Relaxed structures from a DFT study of the reaction Ge2H6(g) → GeH3* + GeH3* (dissociative adsorption) at the two atoms of one dimer (bare Si and bare Si) on otherwise H-covered Si0.75Ge0.25(001)-2×1, strained to the lattice of Si (−1.0%)

They can include metastable forms and reference structures, such as a clean host or a free molecule. Learned potentials proposed many of the starting structures, and made any amorphous part.

A slab (Ge29H52Si85), relaxed in r2SCAN+rVV10 with the first 64 atoms held:
166
Lattice="15.3748 0 0 0 15.3748 0 0 0 27.5" pbc="T T F"
H 1.922 0.796 6.033
H 5.766 0.796 6.033
H 9.609 0.796 6.033
H 13.453 0.758 6
H 1.922 3.047 6.033
H 5.766 3.047 6.033
H 9.609 3.047 6.033
H 13.453 3.085 6
H 1.922 4.64 6.033
H 5.766 4.64 6.033
H 9.609 4.602 6
H 13.453 4.602 6
H 1.922 6.891 6.033
H 5.766 6.891 6.033
H 9.609 6.929 6
H 13.453 6.929 6
H 1.922 8.446 6
H 5.766 8.483 6.033
H 9.609 8.483 6.033
H 13.453 8.483 6.033
H 5.766 10.735 6.033
H 9.609 10.735 6.033
H 13.453 10.735 6.033
H 1.922 10.773 6
H 1.922 12.327 6.033
H 5.766 12.327 6.033
H 9.609 12.327 6.033
H 13.453 12.327 6.033
H 1.922 14.579 6.033
H 5.766 14.579 6.033
H 9.609 14.579 6.033
H 13.453 14.579 6.033
Si 1.922 1.922 7.009
Si 5.766 1.922 7.009
Si 9.609 1.922 7.009
Ge 13.453 1.922 7.009
Si 1.922 5.766 7.009
Si 5.766 5.766 7.009
Ge 9.609 5.766 7.009
Ge 13.453 5.766 7.009
Ge 1.922 9.609 7.009
Si 5.766 9.609 7.009
Si 9.609 9.609 7.009
Si 13.453 9.609 7.009
Si 1.922 13.453 7.009
Si 5.766 13.453 7.009
Si 9.609 13.453 7.009
Si 13.453 13.453 7.009
Si 0 1.922 8.391
Ge 3.844 1.922 8.391
Si 7.687 1.922 8.391
Si 11.531 1.922 8.391
Ge 0 5.766 8.391
Si 3.844 5.766 8.391
Si 7.687 5.766 8.391
Si 11.531 5.766 8.391
Si 0 9.609 8.391
Si 3.844 9.609 8.391
Si 7.687 9.609 8.391
Si 11.531 9.609 8.391
Ge 0 13.453 8.391
Ge 3.844 13.453 8.391
Si 7.687 13.453 8.391
Si 11.531 13.453 8.391
Si 7.63 3.846 9.739
Si 11.573 3.844 9.739
Si 7.68 11.531 9.738
Si 11.551 11.533 9.736
Si 7.66 0 9.76
Si 15.348 0.024 9.775
Si 15.339 3.82 9.778
Si 3.857 3.869 9.772
Si 0.004 7.713 9.765
Si 3.865 7.688 9.753
Ge 7.659 7.685 9.795
Ge 11.551 7.688 9.779
Si 3.855 11.507 9.763
Si 15.367 11.503 9.767
Ge 3.876 15.371 9.844
Ge 11.563 15.373 9.792
Si 9.616 11.543 11.031
Si 1.884 0.003 11.104
Si 9.578 0 11.084
Si 1.911 3.843 11.063
Ge 9.597 3.85 11.06
Si 1.934 7.688 11.064
Si 9.614 7.695 11.126
Si 1.926 11.519 11.066
Si 13.486 0.006 11.235
Si 5.755 3.847 11.184
Si 13.439 3.816 11.202
Si 5.729 7.685 11.209
Ge 13.499 7.713 11.25
Ge 13.453 11.525 11.224
Ge 5.775 11.553 11.212
Si 5.812 15.353 11.249
Si 1.905 1.934 12.396
Si 9.609 1.908 12.409
Si 1.902 5.762 12.39
Si 9.652 5.779 12.438
Si 1.922 9.603 12.398
Si 9.673 9.645 12.382
Si 1.922 13.44 12.395
Si 9.6 13.445 12.375
Ge 5.74 1.935 12.644
Si 13.418 1.917 12.615
Ge 5.726 5.763 12.647
Si 13.494 13.474 12.628
Ge 13.434 5.73 12.678
Ge 5.772 9.58 12.675
Si 13.442 9.622 12.701
Si 5.79 13.467 12.673
Ge 0.063 1.931 13.918
Si 3.69 1.945 13.9
Si 11.423 1.926 13.885
Si 0.118 5.763 13.91
Si 3.682 5.754 13.918
Si 11.424 9.535 13.942
Si 0.109 9.61 13.897
Si 3.71 9.578 13.92
Si 7.863 9.652 13.878
Si 0.116 13.436 13.897
Si 7.822 13.434 13.905
Si 3.744 13.455 13.876
Ge 11.453 13.45 13.892
Ge 7.802 1.903 13.962
Ge 7.802 5.779 13.976
Si 11.405 5.847 13.971
Si 8.777 7.753 14.879
Si 10.835 0.02 15.136
Si 3.093 3.84 15.143
Si 10.931 3.86 15.133
Si 0.684 7.69 15.127
Si 3.083 7.672 15.132
Si 0.688 11.523 15.133
Si 8.458 11.535 15.132
Si 10.86 11.489 15.129
Si 0.683 15.344 15.139
Ge 3.122 -0.001 15.155
Si 0.7 3.869 15.162
Ge 3.132 11.532 15.16
Si 8.436 15.32 15.162
Ge 8.501 3.833 15.26
Si 11.071 7.706 15.433
H 11.394 0.018 16.52
H 3.64 3.814 16.532
H 11.505 3.805 16.51
H 0.144 7.69 16.518
H 3.61 7.672 16.532
H 5.976 9.106 16.504
H 0.139 11.525 16.521
H 7.89 11.506 16.514
H 11.381 11.528 16.528
H 0.138 15.331 16.528
H 0.159 3.878 16.553
H 5.567 5.365 16.633
H 8.105 7.832 16.561
H 3.699 11.547 16.588
H 7.901 15.294 16.556
H 3.695 15.371 16.58
H 7.954 3.836 16.696
Ge 6.802 8.208 17.416
Ge 5.832 6.079 17.948
H 7.392 9.005 18.573
H 4.536 6.289 18.715
H 6.828 5.299 18.792

A slab (Ge29H52Si85), relaxed in r2SCAN+rVV10 with the first 64 atoms held:
166
Lattice="15.3748 0 0 0 15.3748 0 0 0 27.5" pbc="T T F"
H 1.922 0.796 6.033
H 5.766 0.796 6.033
H 9.609 0.796 6.033
H 13.453 0.758 6
H 1.922 3.047 6.033
H 5.766 3.047 6.033
H 9.609 3.047 6.033
H 13.453 3.085 6
H 1.922 4.64 6.033
H 5.766 4.64 6.033
H 9.609 4.602 6
H 13.453 4.602 6
H 1.922 6.891 6.033
H 5.766 6.891 6.033
H 9.609 6.929 6
H 13.453 6.929 6
H 1.922 8.446 6
H 5.766 8.483 6.033
H 9.609 8.483 6.033
H 13.453 8.483 6.033
H 5.766 10.735 6.033
H 9.609 10.735 6.033
H 13.453 10.735 6.033
H 1.922 10.773 6
H 1.922 12.327 6.033
H 5.766 12.327 6.033
H 9.609 12.327 6.033
H 13.453 12.327 6.033
H 1.922 14.579 6.033
H 5.766 14.579 6.033
H 9.609 14.579 6.033
H 13.453 14.579 6.033
Si 1.922 1.922 7.009
Si 5.766 1.922 7.009
Si 9.609 1.922 7.009
Ge 13.453 1.922 7.009
Si 1.922 5.766 7.009
Si 5.766 5.766 7.009
Ge 9.609 5.766 7.009
Ge 13.453 5.766 7.009
Ge 1.922 9.609 7.009
Si 5.766 9.609 7.009
Si 9.609 9.609 7.009
Si 13.453 9.609 7.009
Si 1.922 13.453 7.009
Si 5.766 13.453 7.009
Si 9.609 13.453 7.009
Si 13.453 13.453 7.009
Si 0 1.922 8.391
Ge 3.844 1.922 8.391
Si 7.687 1.922 8.391
Si 11.531 1.922 8.391
Ge 0 5.766 8.391
Si 3.844 5.766 8.391
Si 7.687 5.766 8.391
Si 11.531 5.766 8.391
Si 0 9.609 8.391
Si 3.844 9.609 8.391
Si 7.687 9.609 8.391
Si 11.531 9.609 8.391
Ge 0 13.453 8.391
Ge 3.844 13.453 8.391
Si 7.687 13.453 8.391
Si 11.531 13.453 8.391
Si 7.633 3.845 9.737
Si 11.581 3.841 9.734
Si 7.678 11.53 9.74
Si 11.542 11.53 9.742
Si 7.659 0 9.761
Ge 11.562 -0.001 9.792
Si 15.347 0.026 9.775
Si 15.343 3.82 9.778
Si 3.858 3.869 9.77
Si 0.005 7.714 9.765
Si 3.865 7.691 9.753
Ge 7.659 7.686 9.795
Ge 11.551 7.69 9.779
Si 3.854 11.507 9.765
Si 15.364 11.503 9.768
Ge 3.876 15.372 9.844
Ge 9.607 3.835 11.047
Si 9.606 11.529 11.044
Si 1.883 0.011 11.104
Si 1.914 3.847 11.063
Si 1.934 7.694 11.065
Si 9.614 7.692 11.125
Si 1.923 11.522 11.066
Si 9.578 15.369 11.085
Si 13.485 0.011 11.235
Si 5.757 3.846 11.18
Si 13.444 3.816 11.201
Si 5.728 7.691 11.209
Ge 13.499 7.71 11.249
Ge 13.448 11.524 11.224
Ge 5.774 11.552 11.216
Si 5.812 15.353 11.25
Si 1.91 1.941 12.401
Si 9.612 1.903 12.409
Si 1.906 5.768 12.387
Si 9.673 5.763 12.411
Si 1.919 9.608 12.403
Si 9.654 9.629 12.408
Si 1.916 13.448 12.389
Si 9.596 13.439 12.376
Ge 5.742 1.935 12.642
Si 13.422 1.921 12.621
Ge 5.73 5.766 12.634
Si 13.488 13.478 12.622
Ge 13.442 5.726 12.679
Ge 5.767 9.583 12.687
Si 13.435 9.619 12.699
Si 5.787 13.467 12.675
Ge 0.069 1.942 13.925
Si 11.424 1.925 13.889
Si 3.695 1.955 13.904
Si 0.126 5.766 13.913
Si 3.689 5.766 13.909
Ge 7.823 5.765 13.922
Si 11.42 9.528 13.948
Si 0.1 9.612 13.895
Si 3.703 9.59 13.933
Si 7.843 9.637 13.928
Si 0.108 13.447 13.888
Si 7.82 13.431 13.907
Ge 11.451 13.449 13.889
Si 3.736 13.465 13.87
Ge 7.802 1.901 13.961
Si 11.41 5.84 13.963
Si 8.776 7.717 14.884
Si 10.835 0.017 15.136
Si 3.119 3.858 15.146
Si 10.923 3.86 15.133
Si 0.684 7.696 15.128
Si 3.083 7.676 15.135
Si 0.664 11.532 15.122
Si 8.464 11.539 15.144
Si 10.866 11.487 15.129
Si 0.682 15.349 15.138
Ge 3.121 0.006 15.154
Ge 8.492 3.841 15.248
Si 0.721 3.878 15.171
Ge 3.102 11.552 15.155
Si 8.436 15.319 15.163
Si 11.072 7.692 15.432
H 11.394 0.012 16.521
H 11.495 3.811 16.511
H 3.695 3.86 16.524
H 0.142 7.693 16.519
H 3.612 7.657 16.534
H 0.115 11.539 16.51
H 7.919 11.542 16.535
H 11.389 11.531 16.528
H 0.137 15.331 16.527
H 0.178 3.89 16.561
H 6.03 6.342 16.579
H 8.109 7.695 16.565
H 3.633 11.605 16.595
H 7.901 15.294 16.556
H 3.693 15.367 16.579
H 7.923 3.88 16.677
H 5.544 10.066 16.69
Ge 6.85 7.269 17.463
Ge 5.822 9.366 18.009
H 7.509 6.497 18.6
H 4.529 9.12 18.771
H 6.792 10.179 18.852

A slab (Ge29H52Si85), relaxed in r2SCAN+rVV10 with the first 64 atoms held:
166
Lattice="15.3748 0 0 0 15.3748 0 0 0 27.5" pbc="T T F"
H 1.922 0.796 6.033
H 5.766 0.796 6.033
H 9.609 0.796 6.033
H 13.453 0.758 6
H 1.922 3.047 6.033
H 5.766 3.047 6.033
H 9.609 3.047 6.033
H 13.453 3.085 6
H 1.922 4.64 6.033
H 5.766 4.64 6.033
H 9.609 4.602 6
H 13.453 4.602 6
H 1.922 6.891 6.033
H 5.766 6.891 6.033
H 9.609 6.929 6
H 13.453 6.929 6
H 1.922 8.446 6
H 5.766 8.483 6.033
H 9.609 8.483 6.033
H 13.453 8.483 6.033
H 5.766 10.735 6.033
H 9.609 10.735 6.033
H 13.453 10.735 6.033
H 1.922 10.773 6
H 1.922 12.327 6.033
H 5.766 12.327 6.033
H 9.609 12.327 6.033
H 13.453 12.327 6.033
H 1.922 14.579 6.033
H 5.766 14.579 6.033
H 9.609 14.579 6.033
H 13.453 14.579 6.033
Si 1.922 1.922 7.009
Si 5.766 1.922 7.009
Si 9.609 1.922 7.009
Ge 13.453 1.922 7.009
Si 1.922 5.766 7.009
Si 5.766 5.766 7.009
Ge 9.609 5.766 7.009
Ge 13.453 5.766 7.009
Ge 1.922 9.609 7.009
Si 5.766 9.609 7.009
Si 9.609 9.609 7.009
Si 13.453 9.609 7.009
Si 1.922 13.453 7.009
Si 5.766 13.453 7.009
Si 9.609 13.453 7.009
Si 13.453 13.453 7.009
Si 0 1.922 8.391
Ge 3.844 1.922 8.391
Si 7.687 1.922 8.391
Si 11.531 1.922 8.391
Ge 0 5.766 8.391
Si 3.844 5.766 8.391
Si 7.687 5.766 8.391
Si 11.531 5.766 8.391
Si 0 9.609 8.391
Si 3.844 9.609 8.391
Si 7.687 9.609 8.391
Si 11.531 9.609 8.391
Ge 0 13.453 8.391
Ge 3.844 13.453 8.391
Si 7.687 13.453 8.391
Si 11.531 13.453 8.391
Si 7.63 3.845 9.734
Si 11.576 3.844 9.739
Si 7.676 11.533 9.733
Si 11.549 11.532 9.738
Si 7.659 0 9.759
Si 15.35 0.025 9.776
Si 15.34 3.82 9.779
Si 3.854 3.868 9.77
Si 0.003 7.713 9.767
Si 3.865 7.689 9.754
Ge 7.664 7.685 9.799
Ge 11.551 7.688 9.785
Si 3.852 11.508 9.762
Si 15.367 11.504 9.767
Ge 3.875 15.371 9.844
Ge 11.565 15.373 9.793
Si 9.608 11.543 11.025
Si 1.884 0.007 11.107
Si 1.91 3.845 11.064
Ge 9.597 3.847 11.051
Si 1.933 7.69 11.064
Si 9.618 7.692 11.142
Si 1.924 11.522 11.066
Si 9.578 15.371 11.081
Si 13.489 0.008 11.237
Si 5.754 3.841 11.175
Si 13.443 3.817 11.207
Si 5.733 7.687 11.208
Ge 13.454 11.526 11.225
Ge 5.772 11.558 11.206
Si 5.812 15.352 11.247
Ge 13.499 7.709 11.259
Si 1.908 1.938 12.401
Si 9.607 1.906 12.4
Si 1.9 5.764 12.389
Si 9.652 5.765 12.446
Si 1.922 9.605 12.396
Si 9.656 9.653 12.393
Si 1.922 13.443 12.395
Si 9.598 13.442 12.371
Ge 5.739 1.932 12.64
Si 13.426 1.92 12.622
Ge 5.723 5.756 12.63
Si 13.497 13.476 12.63
Ge 13.449 5.726 12.697
Ge 5.763 9.589 12.667
Si 13.455 9.623 12.706
Si 5.788 13.468 12.672
Ge 0.072 1.94 13.931
Si 11.42 1.92 13.874
Si 3.694 1.951 13.904
Si 0.134 5.766 13.932
Si 3.687 5.758 13.903
Si 0.12 9.61 13.907
Si 3.709 9.585 13.915
Si 11.426 9.575 13.934
Si 7.83 9.672 13.905
Si 0.119 13.439 13.899
Si 7.821 13.431 13.901
Si 3.743 13.457 13.875
Ge 11.452 13.455 13.886
Ge 7.8 1.896 13.953
Ge 7.779 5.738 13.979
Si 11.411 5.808 13.984
Si 8.783 7.73 14.722
Si 10.831 0.02 15.131
Si 3.123 3.853 15.147
Si 0.724 7.695 15.135
Si 3.122 7.674 15.134
Si 0.693 11.528 15.137
Si 10.858 11.508 15.143
Si 0.688 15.346 15.143
Ge 3.128 0.002 15.156
Si 10.919 3.828 15.151
Si 0.726 3.873 15.182
Ge 3.136 11.535 15.16
Si 8.457 11.549 15.154
Si 8.434 15.317 15.157
Ge 8.49 3.808 15.277
Si 10.991 7.715 15.336
H 11.395 0.02 16.513
H 11.506 3.728 16.518
H 3.706 3.855 16.522
H 0.201 7.706 16.531
H 3.675 7.665 16.521
H 0.142 11.53 16.524
H 7.891 11.535 16.534
H 11.389 11.547 16.537
H 0.144 15.33 16.532
H 7.896 15.293 16.549
H 0.187 3.88 16.573
H 3.705 11.552 16.586
H 3.701 15.369 16.579
H 7.916 3.823 16.699
H 13.335 5.784 16.671
H 9.931 5.512 17.755
Ge 13.1 6.413 18.043
H 13.481 7.887 17.966
Ge 10.82 6.2 18.788
H 14.042 5.726 19.037
H 10.238 7.578 19.078
H 10.772 5.376 20.076

A slab (Ge29H52Si85), relaxed in r2SCAN+rVV10 with the first 64 atoms held:
166
Lattice="15.3748 0 0 0 15.3748 0 0 0 27.5" pbc="T T F"
H 1.922 0.796 6.033
H 5.766 0.796 6.033
H 9.609 0.796 6.033
H 13.453 0.758 6
H 1.922 3.047 6.033
H 5.766 3.047 6.033
H 9.609 3.047 6.033
H 13.453 3.085 6
H 1.922 4.64 6.033
H 5.766 4.64 6.033
H 9.609 4.602 6
H 13.453 4.602 6
H 1.922 6.891 6.033
H 5.766 6.891 6.033
H 9.609 6.929 6
H 13.453 6.929 6
H 1.922 8.446 6
H 5.766 8.483 6.033
H 9.609 8.483 6.033
H 13.453 8.483 6.033
H 5.766 10.735 6.033
H 9.609 10.735 6.033
H 13.453 10.735 6.033
H 1.922 10.773 6
H 1.922 12.327 6.033
H 5.766 12.327 6.033
H 9.609 12.327 6.033
H 13.453 12.327 6.033
H 1.922 14.579 6.033
H 5.766 14.579 6.033
H 9.609 14.579 6.033
H 13.453 14.579 6.033
Si 1.922 1.922 7.009
Si 5.766 1.922 7.009
Si 9.609 1.922 7.009
Ge 13.453 1.922 7.009
Si 1.922 5.766 7.009
Si 5.766 5.766 7.009
Ge 9.609 5.766 7.009
Ge 13.453 5.766 7.009
Ge 1.922 9.609 7.009
Si 5.766 9.609 7.009
Si 9.609 9.609 7.009
Si 13.453 9.609 7.009
Si 1.922 13.453 7.009
Si 5.766 13.453 7.009
Si 9.609 13.453 7.009
Si 13.453 13.453 7.009
Si 0 1.922 8.391
Ge 3.844 1.922 8.391
Si 7.687 1.922 8.391
Si 11.531 1.922 8.391
Ge 0 5.766 8.391
Si 3.844 5.766 8.391
Si 7.687 5.766 8.391
Si 11.531 5.766 8.391
Si 0 9.609 8.391
Si 3.844 9.609 8.391
Si 7.687 9.609 8.391
Si 11.531 9.609 8.391
Ge 0 13.453 8.391
Ge 3.844 13.453 8.391
Si 7.687 13.453 8.391
Si 11.531 13.453 8.391
Si 7.632 3.846 9.739
Si 11.577 3.843 9.739
Si 7.682 11.53 9.741
Si 11.548 11.532 9.74
Si 7.658 0 9.76
Ge 11.563 -0.001 9.794
Si 15.347 0.025 9.779
Si 15.344 3.818 9.776
Si 3.857 3.869 9.77
Si 0.005 7.714 9.764
Si 3.864 7.689 9.752
Ge 7.652 7.686 9.793
Ge 11.547 7.688 9.78
Si 3.856 11.508 9.763
Si 15.371 11.505 9.765
Ge 3.873 15.371 9.843
Si 9.615 11.531 11.044
Si 1.883 0.006 11.107
Si 1.913 3.845 11.063
Ge 9.602 3.843 11.057
Si 1.933 7.691 11.063
Si 9.608 7.693 11.123
Si 1.928 11.522 11.067
Si 9.578 15.372 11.084
Si 13.484 0.009 11.241
Si 5.755 3.847 11.18
Si 13.446 3.809 11.198
Si 5.724 7.688 11.211
Ge 13.496 7.714 11.247
Ge 13.457 11.533 11.218
Ge 5.775 11.551 11.211
Si 5.809 15.353 11.246
Si 1.909 1.938 12.401
Si 9.606 1.904 12.412
Si 1.902 5.765 12.386
Si 9.621 5.774 12.424
Si 1.924 9.605 12.398
Si 9.632 9.631 12.399
Si 1.921 13.443 12.396
Si 9.594 13.442 12.376
Ge 5.738 1.933 12.638
Si 13.421 1.921 12.627
Ge 5.729 5.76 12.638
Si 13.494 13.476 12.634
Ge 13.459 5.724 12.668
Ge 5.771 9.585 12.678
Si 13.462 9.629 12.69
Si 5.785 13.468 12.668
Ge 0.071 1.938 13.927
Si 11.418 1.921 13.892
Si 3.694 1.952 13.904
Si 0.131 5.764 13.922
Si 3.686 5.761 13.903
Si 11.41 5.764 13.921
Si 0.118 9.613 13.903
Si 3.711 9.581 13.919
Si 7.844 9.62 13.911
Si 11.433 9.61 13.909
Si 0.117 13.439 13.9
Si 7.813 13.435 13.902
Si 3.742 13.457 13.875
Ge 11.447 13.455 13.893
Ge 7.795 1.903 13.959
Ge 7.799 5.799 13.957
Si 10.824 0.018 15.142
Si 10.881 3.837 15.15
Si 3.12 3.856 15.146
Si 0.707 7.694 15.129
Si 3.106 7.673 15.136
Si 10.845 7.694 15.145
Si 0.693 11.528 15.136
Si 8.417 11.532 15.136
Si 10.821 11.513 15.145
Si 0.688 15.347 15.142
Ge 3.127 0.002 15.155
Si 0.722 3.873 15.176
Si 8.444 7.747 15.18
Ge 3.135 11.533 15.161
Si 8.425 15.32 15.161
Ge 8.448 3.846 15.256
H 11.386 0.013 16.525
H 11.485 3.817 16.515
H 3.696 3.857 16.523
H 0.171 7.697 16.521
H 3.642 7.659 16.529
H 0.138 11.527 16.522
H 7.865 11.536 16.524
H 11.368 11.536 16.534
H 0.141 15.331 16.531
H 0.175 3.885 16.564
H 3.701 11.552 16.588
H 7.888 15.293 16.554
H 3.699 15.37 16.58
H 7.906 3.835 16.692
H 13.195 7.227 17.319
Ge 11.725 7.638 17.349
H 6.09 8.211 17.333
Ge 7.566 7.82 17.382
H 11.614 9.001 18.026
H 7.684 6.461 18.065
H 10.96 6.619 18.191
H 8.308 8.852 18.23

A slab (Ge29H52Si85), relaxed in r2SCAN+rVV10 with the first 64 atoms held:
166
Lattice="15.3748 0 0 0 15.3748 0 0 0 27.5" pbc="T T F"
H 1.922 0.796 6.033
H 5.766 0.796 6.033
H 9.609 0.796 6.033
H 13.453 0.758 6
H 1.922 3.047 6.033
H 5.766 3.047 6.033
H 9.609 3.047 6.033
H 13.453 3.085 6
H 1.922 4.64 6.033
H 5.766 4.64 6.033
H 9.609 4.602 6
H 13.453 4.602 6
H 1.922 6.891 6.033
H 5.766 6.891 6.033
H 9.609 6.929 6
H 13.453 6.929 6
H 1.922 8.446 6
H 5.766 8.483 6.033
H 9.609 8.483 6.033
H 13.453 8.483 6.033
H 5.766 10.735 6.033
H 9.609 10.735 6.033
H 13.453 10.735 6.033
H 1.922 10.773 6
H 1.922 12.327 6.033
H 5.766 12.327 6.033
H 9.609 12.327 6.033
H 13.453 12.327 6.033
H 1.922 14.579 6.033
H 5.766 14.579 6.033
H 9.609 14.579 6.033
H 13.453 14.579 6.033
Si 1.922 1.922 7.009
Si 5.766 1.922 7.009
Si 9.609 1.922 7.009
Ge 13.453 1.922 7.009
Si 1.922 5.766 7.009
Si 5.766 5.766 7.009
Ge 9.609 5.766 7.009
Ge 13.453 5.766 7.009
Ge 1.922 9.609 7.009
Si 5.766 9.609 7.009
Si 9.609 9.609 7.009
Si 13.453 9.609 7.009
Si 1.922 13.453 7.009
Si 5.766 13.453 7.009
Si 9.609 13.453 7.009
Si 13.453 13.453 7.009
Si 0 1.922 8.391
Ge 3.844 1.922 8.391
Si 7.687 1.922 8.391
Si 11.531 1.922 8.391
Ge 0 5.766 8.391
Si 3.844 5.766 8.391
Si 7.687 5.766 8.391
Si 11.531 5.766 8.391
Si 0 9.609 8.391
Si 3.844 9.609 8.391
Si 7.687 9.609 8.391
Si 11.531 9.609 8.391
Ge 0 13.453 8.391
Ge 3.844 13.453 8.391
Si 7.687 13.453 8.391
Si 11.531 13.453 8.391
Si 7.63 3.846 9.739
Si 11.573 3.844 9.739
Si 7.681 11.531 9.738
Si 11.551 11.534 9.736
Si 7.66 0 9.76
Si 15.348 0.024 9.775
Si 15.339 3.82 9.778
Si 3.857 3.869 9.772
Si 0.004 7.713 9.765
Si 3.864 7.689 9.753
Ge 7.659 7.685 9.795
Ge 11.551 7.687 9.779
Si 3.855 11.507 9.764
Si 15.367 11.504 9.767
Ge 3.876 15.371 9.844
Ge 11.563 15.373 9.792
Si 9.616 11.543 11.031
Si 1.883 0.003 11.105
Si 9.578 0 11.085
Si 1.911 3.843 11.063
Ge 9.597 3.85 11.06
Si 1.934 7.688 11.064
Si 9.614 7.695 11.126
Si 1.926 11.519 11.066
Si 13.486 0.006 11.235
Si 5.755 3.847 11.184
Si 13.439 3.816 11.202
Si 5.728 7.685 11.208
Ge 13.499 7.713 11.25
Ge 13.452 11.525 11.223
Ge 5.775 11.552 11.212
Si 5.812 15.353 11.249
Si 1.905 1.934 12.396
Si 9.609 1.908 12.41
Si 1.901 5.762 12.39
Si 9.651 5.78 12.438
Si 1.922 9.602 12.398
Si 9.673 9.645 12.381
Si 1.922 13.44 12.395
Si 9.6 13.445 12.375
Ge 5.74 1.934 12.643
Si 13.418 1.918 12.616
Ge 5.726 5.764 12.646
Si 13.494 13.474 12.628
Ge 13.433 5.729 12.678
Ge 5.772 9.58 12.675
Si 13.441 9.622 12.7
Si 5.79 13.467 12.673
Ge 0.063 1.931 13.919
Si 3.689 1.945 13.899
Si 11.423 1.927 13.886
Si 0.117 5.763 13.91
Si 3.682 5.754 13.918
Si 11.423 9.534 13.942
Si 0.108 9.61 13.897
Si 3.709 9.578 13.921
Si 7.864 9.651 13.878
Si 0.116 13.436 13.897
Si 7.821 13.433 13.904
Ge 11.452 13.45 13.891
Si 3.744 13.455 13.876
Ge 7.801 1.903 13.962
Ge 7.801 5.779 13.975
Si 11.405 5.848 13.971
Si 8.775 7.752 14.882
Si 10.835 0.019 15.136
Si 3.093 3.84 15.142
Si 10.929 3.861 15.133
Si 0.682 7.69 15.126
Si 3.08 7.671 15.133
Si 0.687 11.523 15.133
Si 8.458 11.534 15.132
Si 10.86 11.488 15.129
Si 0.683 15.344 15.139
Ge 3.122 -0.001 15.154
Si 0.7 3.87 15.162
Ge 3.131 11.531 15.16
Si 8.436 15.32 15.162
Ge 8.499 3.834 15.26
Si 11.071 7.705 15.434
H 5.965 9.073 16.441
H 11.393 0.017 16.521
H 3.64 3.814 16.531
H 11.503 3.807 16.511
H 0.141 7.69 16.517
H 3.603 7.669 16.534
H 0.138 11.525 16.521
H 7.889 11.507 16.514
H 11.381 11.528 16.528
H 0.138 15.33 16.528
H 0.161 3.88 16.554
H 8.108 7.829 16.561
H 3.698 11.548 16.589
H 7.9 15.293 16.556
H 3.695 15.371 16.58
H 7.953 3.839 16.697
H 5.562 5.352 16.671
Ge 6.789 8.214 17.389
Ge 5.832 6.091 17.97
H 7.354 9.053 18.53
H 4.538 6.308 18.739
H 6.835 5.328 18.822
